Relaxed structures: Fm-3m SrS(100) on Pnma MgB4(001)

4 cells of SrS(100) on 3 of MgB4(001), with [011] along [010]; the film is strained by +2.7% and −3.8% in the plane and +0.3% along its normal. The learned potential PET-MAD placed the film on the substrate, for up to three pairs of terminations. DFT then relaxed up to 6 Å on each side of the interface, with the rest of the substrate held and the rest of the film rigid, and the same atoms of each slab alone.

The interface (144 B, 36 Mg, 24 S and 24 Sr atoms), relaxed in r2SCAN+rVV10:
228
Lattice="4.3772 0 0 0 16.4021 0 0 0 51.84" pbc="T T F"
B 2.485 3.407 6.717
B 4.073 3.407 6.71
B 2.485 8.875 6.717
B 4.073 8.874 6.71
B 2.485 14.342 6.717
B 4.073 14.342 6.71
Mg 3.288 0.262 6.998
Mg 3.288 5.729 6.998
Mg 3.288 11.196 6.998
B 1.089 2.529 7.248
B 1.09 4.269 7.174
B 1.089 7.996 7.248
B 1.09 9.736 7.174
B 1.089 13.464 7.248
B 1.09 15.204 7.174
B 1.09 1.495 8.607
B 1.09 6.962 8.607
B 1.09 12.43 8.607
B 1.091 5.174 8.667
B 1.091 10.641 8.667
B 1.091 16.109 8.667
Mg 3.295 2.933 8.851
Mg 3.295 8.401 8.851
Mg 3.295 13.868 8.851
B 2.442 0.696 9.297
B 4.118 0.695 9.298
B 2.442 6.164 9.297
B 4.118 6.162 9.298
B 2.442 11.631 9.297
B 4.118 11.63 9.298
B 0.257 4.727 10.239
B 1.931 4.728 10.239
B 0.257 10.194 10.239
B 1.931 10.195 10.239
B 0.257 15.662 10.239
B 1.931 15.662 10.239
Mg 1.101 2.452 10.788
Mg 1.101 7.92 10.788
Mg 1.101 13.387 10.788
B 3.281 0.293 10.873
B 3.282 3.953 10.931
B 3.281 5.76 10.873
B 3.282 9.42 10.931
B 3.281 11.227 10.873
B 3.282 14.887 10.931
B 3.283 1.206 12.359
B 3.283 3.02 12.394
B 3.283 6.674 12.359
B 3.283 8.487 12.394
B 3.283 12.141 12.359
B 3.283 13.954 12.394
Mg 1.094 5.224 12.46
Mg 1.094 10.691 12.46
Mg 1.094 16.159 12.46
B 0.254 2.004 13.022
B 1.934 2.004 13.022
B 0.254 7.471 13.022
B 1.934 7.471 13.022
B 0.254 12.938 13.022
B 1.934 12.938 13.022
B 2.443 3.464 13.95
B 4.123 3.464 13.95
B 2.443 8.931 13.95
B 4.123 8.931 13.95
B 2.443 14.399 13.95
B 4.123 14.399 13.95
Mg 3.283 0.244 14.512
Mg 3.283 5.711 14.512
Mg 3.283 11.178 14.512
B 1.094 2.448 14.578
B 1.094 4.261 14.612
B 1.094 7.915 14.578
B 1.094 9.728 14.612
B 1.094 13.383 14.578
B 1.094 15.196 14.612
B 1.094 1.527 16.056
B 1.094 5.181 16.09
B 1.094 6.995 16.056
B 1.094 10.649 16.09
B 1.094 12.462 16.056
B 1.094 16.116 16.09
Mg 3.283 2.977 16.157
Mg 3.283 8.445 16.157
Mg 3.283 13.912 16.157
B 2.443 0.73 16.719
B 4.123 0.73 16.719
B 2.443 6.197 16.719
B 4.123 6.197 16.719
B 2.443 11.665 16.719
B 4.123 11.665 16.719
B 0.254 4.737 17.646
B 1.934 4.737 17.646
B 0.254 10.205 17.646
B 1.934 10.205 17.646
B 0.254 15.672 17.646
B 1.934 15.672 17.646
Mg 1.094 2.49 18.208
Mg 1.094 7.957 18.208
Mg 1.094 13.425 18.208
B 3.283 0.286 18.275
B 3.283 3.94 18.309
B 3.283 5.753 18.275
B 3.283 9.408 18.309
B 3.283 11.221 18.275
B 3.283 14.875 18.309
B 3.283 1.206 19.753
B 3.283 3.02 19.787
B 3.283 6.674 19.753
B 3.283 8.487 19.787
B 3.283 12.141 19.753
B 3.283 13.954 19.787
Mg 1.094 5.224 19.853
Mg 1.094 10.691 19.853
Mg 1.094 16.159 19.853
B 0.254 2.004 20.415
B 1.934 2.004 20.415
B 0.254 7.471 20.415
B 1.934 7.471 20.415
B 0.254 12.938 20.415
B 1.934 12.938 20.415
B 2.443 3.464 21.343
B 4.123 3.464 21.343
B 2.443 8.931 21.343
B 4.123 8.931 21.343
B 2.443 14.399 21.343
B 4.123 14.399 21.343
Mg 3.283 0.244 21.905
Mg 3.283 5.711 21.905
Mg 3.283 11.178 21.905
B 1.094 2.448 21.971
B 1.094 4.261 22.005
B 1.094 7.915 21.971
B 1.094 9.728 22.005
B 1.094 13.383 21.971
B 1.094 15.196 22.005
B 1.095 6.959 23.437
B 1.095 10.688 23.426
B 1.095 12.478 23.395
B 1.095 1.529 23.506
B 1.095 5.16 23.512
Mg 3.283 8.403 23.523
Mg 3.284 13.918 23.515
B 1.095 16.105 23.52
Mg 3.285 3.006 23.621
B 2.446 6.165 24.138
B 4.122 6.165 24.139
B 2.441 11.697 24.054
B 4.126 11.697 24.054
B 2.441 0.702 24.175
B 4.126 0.702 24.175
B 0.271 10.257 24.974
B 1.919 10.256 24.974
B 0.256 4.75 25.128
B 1.935 4.75 25.129
B 0.259 15.665 25.101
B 1.93 15.665 25.101
Mg 1.095 8.065 25.427
Mg 1.096 13.485 25.45
B 3.283 11.211 25.534
B 3.284 9.48 25.609
B 3.284 5.749 25.735
B 3.283 14.771 25.693
B 3.283 0.183 25.789
Mg 1.096 2.611 25.765
B 3.284 3.928 25.804
B 3.285 13.447 26.805
B 3.285 8.592 27.068
B 3.285 6.792 27.152
B 3.284 1.066 27.305
B 3.284 2.9 27.27
B 3.285 11.784 27.281
B 0.306 12.519 27.346
B 1.886 12.518 27.346
Mg 1.099 5.567 27.522
B 0.28 7.741 27.522
B 1.913 7.742 27.522
Mg 1.095 16.148 27.456
Mg 1.099 10.127 27.689
B 0.236 2.001 27.877
B 1.954 2.001 27.882
S 1.101 14.605 29.879
S 1.102 2.023 29.987
Sr 3.288 8.052 30.019
Sr 3.289 12.322 30.028
Sr 3.289 4.021 30.061
Sr 3.289 0.058 30.16
S 1.1 5.855 30.2
S 1.1 10.244 30.207
S 3.291 0.006 33.106
Sr 1.103 2.049 33.142
S 3.291 4.021 33.11
Sr 1.102 6.108 33.102
S 3.291 8.155 33.1
Sr 1.102 10.215 33.091
S 3.291 12.333 33.064
Sr 1.102 14.349 33.062
S 1.103 2.03 36.103
Sr 3.291 4.081 36.103
S 1.103 6.131 36.103
Sr 3.291 8.181 36.103
S 1.103 10.231 36.103
Sr 3.291 12.282 36.103
S 1.103 14.332 36.103
Sr 3.291 16.382 36.103
Sr 1.103 2.03 39.126
S 3.291 4.081 39.126
Sr 1.103 6.131 39.126
S 3.291 8.181 39.126
Sr 1.103 10.231 39.126
S 3.291 12.282 39.126
Sr 1.103 14.332 39.126
S 3.291 16.382 39.126
S 1.106 2.035 42.132
Sr 3.296 4.085 42.149
S 1.106 6.136 42.132
Sr 3.296 8.185 42.149
S 1.106 10.237 42.132
Sr 3.296 12.286 42.149
S 1.106 14.337 42.132
Sr 3.296 16.386 42.149
Sr 1.106 2.033 45.093
S 3.294 4.085 45.139
Sr 1.106 6.134 45.093
S 3.294 8.185 45.139
Sr 1.106 10.234 45.093
S 3.294 12.286 45.139
Sr 1.106 14.335 45.093
S 3.294 16.386 45.139

The strained slab of Fm-3m SrS(100) alone (24 S and 24 Sr atoms), relaxed in r2SCAN+rVV10:
48
Lattice="4.3772 0 0 0 16.4021 0 0 0 28.8" pbc="T T F"
Sr 3.307 0.051 6.921
S 1.118 2.103 6.874
Sr 3.306 4.151 6.924
S 1.118 6.202 6.874
Sr 3.308 8.25 6.921
S 1.119 10.301 6.874
Sr 3.309 12.352 6.919
S 1.118 14.402 6.871
S 3.304 0.051 9.885
Sr 1.116 2.1 9.867
S 3.304 4.152 9.885
Sr 1.117 6.201 9.867
S 3.304 8.252 9.885
Sr 1.117 10.302 9.867
S 3.304 12.353 9.886
Sr 1.117 14.402 9.867
Sr 3.303 0.048 12.893
S 1.115 2.099 12.893
Sr 3.303 4.149 12.893
S 1.115 6.199 12.893
Sr 3.303 8.249 12.893
S 1.115 10.3 12.893
Sr 3.303 12.35 12.893
S 1.115 14.4 12.893
S 3.303 0.048 15.916
Sr 1.115 2.099 15.916
S 3.303 4.149 15.916
Sr 1.115 6.199 15.916
S 3.303 8.249 15.916
Sr 1.115 10.3 15.916
S 3.303 12.35 15.916
Sr 1.115 14.4 15.916
Sr 3.308 0.052 18.939
S 1.118 2.104 18.922
Sr 3.308 4.153 18.939
S 1.118 6.204 18.922
Sr 3.308 8.254 18.939
S 1.118 10.305 18.922
Sr 3.308 12.354 18.939
S 1.118 14.405 18.922
S 3.306 0.052 21.929
Sr 1.118 2.102 21.883
S 3.306 4.153 21.929
Sr 1.118 6.202 21.883
S 3.306 8.254 21.929
Sr 1.118 10.303 21.883
S 3.306 12.354 21.929
Sr 1.118 14.403 21.883

The interface (144 B, 36 Mg, 24 S and 24 Sr atoms), relaxed in r2SCAN+rVV10:
228
Lattice="4.3772 0 0 0 16.4021 0 0 0 51.84" pbc="T T F"
Mg 1.083 5.264 6.623
Mg 1.083 10.732 6.623
Mg 1.083 16.199 6.623
B 3.279 1.112 6.701
B 3.279 6.579 6.701
B 3.279 12.047 6.701
B 3.281 2.817 6.913
B 3.281 8.285 6.913
B 3.281 13.752 6.913
B 0.272 1.961 7.282
B 1.909 1.961 7.28
B 0.272 7.429 7.282
B 1.909 7.428 7.28
B 0.272 12.896 7.282
B 1.909 12.896 7.28
B 2.429 3.457 8.233
B 4.131 3.457 8.233
B 2.429 8.924 8.233
B 4.131 8.925 8.233
B 2.429 14.391 8.233
B 4.131 14.392 8.233
Mg 3.282 0.227 8.803
Mg 3.282 5.694 8.803
Mg 3.282 11.162 8.803
B 1.091 2.44 8.892
B 1.091 4.262 8.89
B 1.091 7.908 8.892
B 1.091 9.729 8.89
B 1.091 13.375 8.892
B 1.091 15.197 8.89
B 1.091 1.515 10.344
B 1.091 6.982 10.344
B 1.091 12.45 10.344
B 1.092 5.162 10.382
B 1.092 10.629 10.382
B 1.092 16.096 10.382
Mg 3.286 2.982 10.46
Mg 3.286 8.45 10.46
Mg 3.286 13.917 10.46
B 2.442 0.724 11.012
B 4.119 0.723 11.012
B 2.442 6.191 11.012
B 4.119 6.191 11.012
B 2.442 11.659 11.012
B 4.119 11.658 11.012
B 0.254 4.737 11.944
B 1.934 4.737 11.944
B 0.254 10.205 11.944
B 1.934 10.205 11.944
B 0.254 15.672 11.944
B 1.934 15.672 11.944
Mg 1.094 2.49 12.507
Mg 1.094 7.957 12.507
Mg 1.094 13.425 12.507
B 3.283 0.286 12.573
B 3.283 3.94 12.607
B 3.283 5.753 12.573
B 3.283 9.408 12.607
B 3.283 11.221 12.573
B 3.283 14.875 12.607
B 3.283 1.206 14.051
B 3.283 3.02 14.085
B 3.283 6.674 14.051
B 3.283 8.487 14.085
B 3.283 12.141 14.051
B 3.283 13.954 14.085
Mg 1.094 5.224 14.151
Mg 1.094 10.691 14.151
Mg 1.094 16.159 14.151
B 0.254 2.004 14.714
B 1.934 2.004 14.714
B 0.254 7.471 14.714
B 1.934 7.471 14.714
B 0.254 12.938 14.714
B 1.934 12.938 14.714
B 2.443 3.464 15.641
B 4.123 3.464 15.641
B 2.443 8.931 15.641
B 4.123 8.931 15.641
B 2.443 14.399 15.641
B 4.123 14.399 15.641
Mg 3.283 0.244 16.203
Mg 3.283 5.711 16.203
Mg 3.283 11.178 16.203
B 1.094 2.448 16.269
B 1.094 4.261 16.304
B 1.094 7.915 16.269
B 1.094 9.728 16.304
B 1.094 13.383 16.269
B 1.094 15.196 16.304
B 1.094 1.527 17.747
B 1.094 6.995 17.747
B 1.094 12.462 17.747
Mg 3.283 2.977 17.848
B 1.094 5.181 17.782
Mg 3.283 8.445 17.848
B 1.094 10.649 17.782
Mg 3.283 13.912 17.848
B 1.094 16.116 17.782
B 2.443 0.73 18.41
B 4.123 0.73 18.41
B 2.443 6.197 18.41
B 4.123 6.197 18.41
B 2.443 11.665 18.41
B 4.123 11.665 18.41
B 0.254 4.737 19.337
B 1.934 4.737 19.337
B 0.254 10.205 19.337
B 1.934 10.205 19.337
B 0.254 15.672 19.337
B 1.934 15.672 19.337
Mg 1.094 2.49 19.9
Mg 1.094 7.957 19.9
Mg 1.094 13.425 19.9
B 3.283 0.286 19.966
B 3.283 3.94 20
B 3.283 5.753 19.966
B 3.283 9.408 20
B 3.283 11.221 19.966
B 3.283 14.875 20
B 3.283 1.206 21.444
B 3.283 6.674 21.444
B 3.283 12.141 21.444
B 3.283 3.02 21.478
Mg 1.094 5.224 21.544
B 3.283 8.487 21.478
Mg 1.094 10.691 21.544
B 3.283 13.954 21.478
Mg 1.094 16.159 21.544
B 0.254 2.004 22.107
B 1.934 2.004 22.107
B 0.254 7.471 22.107
B 1.934 7.471 22.107
B 0.254 12.938 22.107
B 1.934 12.938 22.107
B 2.445 3.461 23.023
B 4.121 3.461 23.023
B 2.445 8.921 23.043
B 4.121 8.921 23.043
B 2.444 14.379 23.048
B 4.122 14.379 23.049
Mg 3.283 0.196 23.589
Mg 3.283 5.694 23.583
Mg 3.283 11.176 23.608
B 1.094 2.465 23.656
B 1.094 4.274 23.664
B 1.094 7.917 23.671
B 1.094 9.733 23.695
B 1.094 13.376 23.689
B 1.094 15.201 23.678
B 1.094 1.58 25.133
B 1.095 5.214 25.106
B 1.094 16.167 25.11
Mg 3.281 2.907 25.224
B 1.095 7.017 25.156
B 1.094 10.672 25.155
B 1.094 12.487 25.209
Mg 3.283 8.409 25.273
Mg 3.282 13.846 25.321
B 2.432 0.758 25.749
B 4.133 0.758 25.749
B 2.433 6.198 25.763
B 4.134 6.199 25.763
B 2.433 11.641 25.814
B 4.132 11.64 25.814
B 0.285 4.651 26.716
B 1.903 4.651 26.716
B 0.278 15.721 26.719
B 1.909 15.721 26.72
B 0.287 10.102 26.783
B 1.902 10.102 26.782
B 3.283 5.497 27.051
B 3.283 10.942 27.12
B 3.282 0.207 27.157
B 3.283 3.857 27.262
B 3.282 14.924 27.333
B 3.283 9.287 27.372
Mg 1.093 2.402 27.533
Mg 1.094 7.822 27.551
Mg 1.093 13.742 27.673
S 1.093 6.558 29.935
Sr 3.281 0.101 30.08
S 1.093 2.238 30.07
Sr 3.281 4.367 30.074
S 1.093 14.423 30.204
Sr 3.281 8.576 30.288
Sr 3.281 12.44 30.314
S 1.093 10.521 30.397
S 3.281 0.222 33.141
Sr 1.092 2.261 33.132
S 3.281 4.334 33.105
Sr 1.092 6.392 33.153
S 3.281 8.398 33.25
Sr 1.092 14.562 33.203
Sr 1.092 10.479 33.273
S 3.281 12.536 33.263
Sr 3.281 0.221 36.206
S 1.092 2.271 36.206
Sr 3.281 4.321 36.206
S 1.092 6.371 36.206
Sr 3.281 8.421 36.206
S 1.092 10.472 36.206
Sr 3.281 12.522 36.206
S 1.092 14.572 36.206
S 3.281 0.221 39.228
Sr 1.092 2.271 39.228
S 3.281 4.321 39.228
Sr 1.092 6.371 39.228
S 3.281 8.421 39.228
Sr 1.092 10.472 39.228
S 3.281 12.522 39.228
Sr 1.092 14.572 39.228
S 1.095 2.276 42.234
S 1.095 6.376 42.234
S 1.095 10.477 42.234
S 1.095 14.578 42.234
Sr 3.286 0.225 42.251
Sr 3.286 4.325 42.251
Sr 3.286 8.425 42.251
Sr 3.286 12.526 42.251
S 3.283 0.225 45.241
Sr 1.095 2.274 45.195
S 3.283 4.325 45.241
Sr 1.095 6.374 45.195
S 3.283 8.426 45.241
Sr 1.095 10.475 45.195
S 3.283 12.526 45.241
Sr 1.095 14.575 45.195
